Relaxed surfaces of LaCoO3 (R-3c)

Miller indices refer to the conventional cell with roughly a = 5.4 Å, c = 13.0 Å. A slab's termination, or an adsorbate's site, needn't be the most stable one. Unless it was free, the lattice is the bulk crystal's, which may come from another functional.

A (12-32) slab (12 Co, 12 La and 36 O atoms), relaxed in r2SCAN:
60
Lattice="7.6095 0 0 -3.6264 8.4525 0 0 0 25.9121" pbc="T T F"
O 3.872 1.629 8.198
La -1.825 5.988 8.157
O 5.82 3.448 8.377
O -0.112 7.448 8.658
O 4.22 7.777 8.716
O 1.871 3.283 8.83
Co 3.941 3.297 8.845
Co 0.049 3.428 8.966
La 5.636 0.467 9.183
La 2.034 0.862 9.507
O 4.157 5.163 9.46
O -0.211 5.012 9.765
O 2.027 6.665 10.142
O -0.292 2.155 10.155
Co 0.144 6.804 10.406
Co 3.932 6.828 10.377
O 3.912 2.906 10.623
O -1.776 6.852 10.655
O 4.024 0.18 10.96
La 2.006 4.371 11.197
La 5.716 4.263 11.344
O 3.766 8.374 11.46
O 1.886 1.62 11.766
Co -0.014 1.724 12.007
Co 3.796 1.719 12.089
O 3.719 5.782 12.073
O 5.693 1.841 12.347
O 0.297 6.214 12.255
O 0.234 3.558 12.661
La 2.051 7.688 12.948
La -1.813 7.64 12.964
O 3.631 3.318 13.251
O -1.829 5.036 13.565
O 3.567 0.662 13.657
O 0.145 1.094 13.839
Co 0.068 5.157 13.823
Co 3.878 5.152 13.906
O 1.978 5.256 14.146
O 4.081 6.955 14.452
La 5.758 2.613 14.568
La 1.858 2.505 14.715
O -0.159 6.696 14.952
O 5.64 0.024 15.258
O -0.048 3.971 15.289
Co 7.542 0.048 15.535
Co 3.72 0.072 15.506
O 1.837 0.211 15.77
O 4.156 4.721 15.757
O 4.075 1.864 16.147
La 1.831 6.014 16.405
O -0.293 1.713 16.452
La -1.771 6.409 16.729
Co 3.815 3.448 16.946
Co -0.077 3.58 17.067
O 1.993 3.593 17.082
O 3.627 7.552 17.196
O 0.35 7.88 17.254
O 5.653 3.428 17.535
O -0.008 5.247 17.714
La 5.69 0.888 17.755
